Relaxed structures: Fd-3m NdPt2(110) on P-4m2 InGaP2(112) [zincblende (110)]

1 cell of NdPt2(110) on 1 of InGaP2(112), with [1-10] along [1-10]; the film is strained by +3.6% and +3.0% in the plane and −2.6% along its normal. The learned potential PET-MAD placed the film on the substrate, for up to three pairs of terminations. DFT then relaxed up to 6 Å on each side of the interface, with the rest of the substrate held and the rest of the film rigid, and the same atoms of each slab alone.

The interface (11 Ga, 11 In, 10 Nd, 22 P and 20 Pt atoms), relaxed in r2SCAN+rVV10:
74
Lattice="5.6352 0 0 0 8.0219 0 0 0 48" pbc="T T F"
P 4.179 1.657 6.964
P 3.953 5.893 7.119
In 5.257 3.819 7.627
Ga 5.234 7.747 7.693
In 2.818 1.778 9.14
Ga 2.808 5.791 9.216
P 1.402 7.706 9.183
P 1.413 3.874 9.361
P 4.22 5.732 11.163
P 4.183 1.892 11.313
Ga 5.616 3.798 11.284
In 5.619 7.838 11.289
P 1.409 3.742 13.179
Ga 2.818 1.822 13.264
In 2.818 5.833 13.264
P 1.409 7.925 13.349
P 4.226 1.762 15.184
In 0 3.854 15.269
Ga 0 7.865 15.269
P 4.226 5.945 15.354
P 1.409 7.805 17.19
In 2.818 1.875 17.274
Ga 2.818 5.886 17.274
P 1.409 3.966 17.359
P 4.226 5.826 19.195
Ga 0 3.906 19.28
In 0 7.917 19.28
P 4.226 1.987 19.365
P 1.409 3.846 21.2
Ga 2.818 1.927 21.285
In 2.818 5.938 21.285
P 1.409 0.007 21.37
P 4.202 1.866 23.199
In 0.013 3.934 23.311
Ga 5.609 7.968 23.286
P 4.244 6.032 23.36
In 2.716 1.922 25.24
Ga 2.814 6.087 25.241
P 1.3 7.871 25.238
P 1.432 4.125 25.438
Ga 5.332 4.052 27.043
P 4.355 1.826 27.164
P 3.973 5.982 27.298
In 0.351 7.79 27.658
Nd 2.541 3.464 28.791
Pt 2.55 6.555 29.009
Pt 5.42 2.724 29.128
Nd 5.42 5.623 30.224
Pt 1.248 0.567 30.278
Pt 4.104 0.697 30.417
Pt 0.194 2.832 31.647
Pt 2.772 6.731 31.652
Nd 2.864 2.03 32.625
Nd 0.01 7.891 32.921
Pt 1.405 4.84 33.048
Pt 4.237 4.841 32.992
Pt 5.63 2.812 34.264
Pt 2.812 6.818 34.267
Pt 1.403 0.806 35.597
Pt 4.229 0.798 35.595
Nd 2.817 3.838 35.595
Nd 5.629 5.787 35.598
Pt 5.633 2.836 36.976
Pt 2.816 6.793 36.974
Nd 2.822 1.811 38.145
Nd 0.005 7.815 38.143
Pt 1.413 4.809 38.326
Pt 4.228 4.823 38.328
Pt 5.626 3.063 39.906
Pt 2.809 6.569 39.91
Pt 1.413 0.813 40.527
Pt 4.235 0.791 40.525
Nd 2.809 3.636 40.965
Nd 5.631 6.008 40.976

The strained slab of Fd-3m NdPt2(110) alone (10 Nd and 20 Pt atoms), relaxed in r2SCAN+rVV10:
30
Lattice="5.6352 0 0 0 8.0219 0 0 0 25.6" pbc="T T F"
Pt 5.455 2.932 6.985
Pt 2.619 6.243 7.057
Nd 2.642 3.506 7.807
Nd 5.466 5.731 8.072
Pt 1.271 0.724 8.429
Pt 4.104 0.782 8.432
Pt 5.543 2.848 9.543
Pt 2.728 6.754 9.566
Nd 2.706 1.823 10.87
Pt 1.307 4.815 10.874
Pt 4.115 4.799 10.879
Nd 5.525 7.794 10.876
Pt 5.535 2.811 12.182
Pt 2.717 6.817 12.184
Pt 1.308 0.805 13.514
Pt 4.134 0.797 13.512
Nd 2.722 3.837 13.512
Nd 5.534 5.786 13.515
Pt 5.538 2.835 14.893
Pt 2.721 6.792 14.892
Nd 2.727 1.81 16.062
Nd 5.546 7.814 16.06
Pt 1.318 4.808 16.243
Pt 4.133 4.822 16.245
Pt 5.531 3.062 17.824
Pt 2.715 6.568 17.827
Pt 1.318 0.812 18.444
Pt 4.141 0.79 18.442
Nd 2.714 3.635 18.882
Nd 5.537 6.007 18.893

The interface (11 Ga, 11 In, 10 Nd, 22 P and 20 Pt atoms), relaxed in r2SCAN+rVV10:
74
Lattice="5.6352 0 0 0 8.0219 0 0 0 48" pbc="T T F"
P 4.179 1.657 6.592
P 3.953 5.893 6.748
In 5.257 3.819 7.256
Ga 5.234 7.747 7.321
In 2.818 1.778 8.769
Ga 2.808 5.791 8.845
P 1.402 7.706 8.811
P 1.413 3.874 8.989
P 4.22 5.732 10.792
P 4.183 1.892 10.942
Ga 5.616 3.798 10.913
In 5.619 7.838 10.917
P 1.409 3.742 12.807
Ga 2.818 1.822 12.892
In 2.818 5.833 12.892
P 1.409 7.925 12.977
P 4.226 1.762 14.812
In 0 3.854 14.897
Ga 0 7.865 14.897
P 4.226 5.945 14.982
P 1.409 7.805 16.818
In 2.818 1.875 16.903
Ga 2.818 5.886 16.903
P 1.409 3.966 16.988
P 4.226 5.826 18.823
Ga 0 3.906 18.908
In 0 7.917 18.908
P 4.226 1.987 18.993
P 1.409 3.846 20.828
Ga 2.818 1.927 20.913
In 2.818 5.938 20.913
P 1.409 0.007 20.998
P 4.212 1.894 22.856
Ga 5.612 8.004 22.898
In 0.035 3.954 22.958
P 4.253 6.051 22.996
P 1.419 7.939 24.779
Ga 2.808 6.005 24.889
In 2.864 1.984 25.012
P 1.42 4.089 25.093
P 4.161 5.981 26.866
In 0.228 0.046 26.988
P 4.313 2.108 27.121
Ga 0.086 4.04 27.139
Pt 2.534 6.973 28.136
Nd 2.736 3.877 28.88
Pt 3.993 1.111 29.376
Pt 1.204 0.959 29.491
Nd 5.587 6.079 29.498
Pt 5.627 3.149 30.52
Pt 2.832 7.117 30.752
Nd 2.753 2.179 31.912
Nd 5.546 0.171 32.036
Pt 4.107 5.047 31.996
Pt 1.329 5.127 31.996
Pt 5.571 3.094 33.292
Pt 2.766 7.061 33.345
Pt 1.341 1.084 34.619
Pt 4.168 1.076 34.617
Nd 2.756 4.116 34.617
Nd 5.567 6.065 34.619
Pt 2.755 7.06 35.938
Pt 5.572 3.089 36.031
Nd 5.572 0.057 37.208
Nd 2.753 2.127 37.224
Pt 1.35 5.083 37.347
Pt 4.167 5.086 37.35
Pt 2.76 7.067 38.599
Pt 5.575 3.363 38.95
Pt 1.332 1.12 39.63
Pt 4.187 1.12 39.628
Nd 2.752 3.865 40.187
Nd 5.568 6.346 40.252
Pt 2.754 6.544 41.159

The strained slab of Fd-3m NdPt2(110) alone (10 Nd and 20 Pt atoms), relaxed in r2SCAN+rVV10:
30
Lattice="5.6352 0 0 0 8.0219 0 0 0 26.88" pbc="T T F"
Pt 2.864 6.634 6.965
Nd 0.051 6.389 8.072
Nd 2.869 4.113 8.157
Pt 1.442 1.268 8.511
Pt 4.305 1.277 8.51
Pt 0.06 3.48 9.238
Pt 2.88 7.215 9.498
Pt 1.468 5.252 10.807
Pt 4.295 5.254 10.808
Nd 0.063 0.222 10.879
Nd 2.881 2.216 10.896
Pt 0.063 3.231 12.1
Pt 2.879 7.241 12.129
Pt 1.472 1.23 13.446
Pt 4.298 1.223 13.444
Nd 2.887 4.262 13.444
Nd 0.063 6.212 13.446
Pt 2.885 7.206 14.765
Pt 0.068 3.236 14.858
Nd 0.068 0.203 16.035
Nd 2.884 2.273 16.051
Pt 1.481 5.23 16.174
Pt 4.298 5.232 16.177
Pt 2.89 7.214 17.426
Pt 0.071 3.51 17.777
Pt 1.463 1.266 18.456
Pt 4.318 1.267 18.455
Nd 2.883 4.012 19.014
Nd 0.064 6.493 19.079
Pt 2.885 6.691 19.986

The interface (11 Ga, 11 In, 10 Nd, 22 P and 20 Pt atoms), relaxed in r2SCAN+rVV10:
74
Lattice="5.6352 0 0 0 8.0219 0 0 0 48" pbc="T T F"
P 4.179 1.657 6.923
P 3.953 5.893 7.078
In 5.257 3.819 7.586
Ga 5.234 7.747 7.651
In 2.818 1.778 9.099
P 1.402 7.706 9.142
Ga 2.808 5.791 9.175
P 1.413 3.874 9.319
P 4.22 5.732 11.122
Ga 5.616 3.798 11.243
In 5.619 7.838 11.247
P 4.183 1.892 11.272
P 1.409 3.742 13.138
Ga 2.818 1.822 13.223
In 2.818 5.833 13.223
P 1.409 7.925 13.307
P 4.226 1.762 15.143
In 0 3.854 15.228
Ga 0 7.865 15.228
P 4.226 5.945 15.313
P 1.409 7.805 17.148
In 2.818 1.875 17.233
Ga 2.818 5.886 17.233
P 1.409 3.966 17.318
Ga 0 3.906 19.238
P 4.226 5.826 19.154
In 0 7.917 19.238
P 4.226 1.987 19.323
Ga 2.818 1.927 21.244
P 1.409 3.846 21.159
In 2.818 5.938 21.244
P 1.409 0.007 21.329
P 4.198 1.867 23.202
In 0.046 3.906 23.272
P 4.285 6.013 23.283
Ga 5.607 7.979 23.251
Ga 2.823 6.047 25.116
P 1.375 7.903 25.185
In 2.88 1.926 25.377
P 1.441 4.085 25.378
Ga 5.351 4.419 27.016
P 4.011 6.302 27.149
P 4.164 2.475 27.577
In 0.991 7.348 27.652
Nd 1.384 2.632 28.895
Pt 2.736 5.624 29.063
Nd 4.029 0.337 29.306
Pt 0.02 5.36 29.376
Pt 3.968 3.417 30.264
Pt 1.166 7.74 30.311
Pt 2.632 1.508 31.759
Pt 5.472 1.574 31.762
Nd 1.256 4.468 31.761
Nd 4.032 6.385 31.825
Pt 4.033 3.532 32.998
Pt 1.217 7.503 32.998
Nd 4.043 0.535 34.344
Nd 1.22 2.484 34.347
Pt 2.629 5.525 34.347
Pt 5.455 5.517 34.345
Pt 4.038 3.52 35.68
Pt 1.221 7.526 35.683
Pt 2.636 1.511 37.026
Pt 5.449 1.513 37.026
Nd 1.218 4.461 37.061
Nd 4.034 6.587 37.064
Pt 4.044 3.479 38.327
Pt 1.223 7.567 38.322
Pt 2.626 5.523 39.543
Pt 5.447 5.529 39.543
Nd 4.027 0.318 40.275
Nd 1.21 2.727 40.28
Pt 4.026 3.259 40.888
Pt 1.212 7.812 40.885

The strained slab of Fd-3m NdPt2(110) alone (10 Nd and 20 Pt atoms), relaxed in r2SCAN+rVV10:
30
Lattice="5.6352 0 0 0 8.0219 0 0 0 25.6" pbc="T T F"
Nd 3.999 0.263 7.053
Nd 1.182 2.61 7.05
Pt 2.59 5.447 7.357
Pt 5.408 5.446 7.357
Pt 3.999 3.239 8.041
Pt 1.181 7.654 8.043
Pt 2.592 1.434 9.57
Pt 5.41 1.438 9.571
Nd 1.183 4.468 9.725
Nd 4 6.42 9.725
Pt 3.997 3.424 10.867
Pt 1.181 7.472 10.867
Nd 4.003 0.46 12.217
Nd 1.179 2.409 12.22
Pt 2.588 5.45 12.219
Pt 5.414 5.442 12.217
Pt 3.998 3.445 13.553
Pt 1.18 7.451 13.556
Pt 2.595 1.436 14.899
Pt 5.409 1.438 14.898
Nd 1.177 4.386 14.934
Nd 3.994 6.512 14.937
Pt 4.003 3.404 16.199
Pt 1.183 7.492 16.195
Pt 2.585 5.448 17.416
Pt 5.406 5.454 17.416
Nd 3.987 0.243 18.148
Nd 1.169 2.652 18.153
Pt 3.985 3.183 18.761
Pt 1.172 7.737 18.758
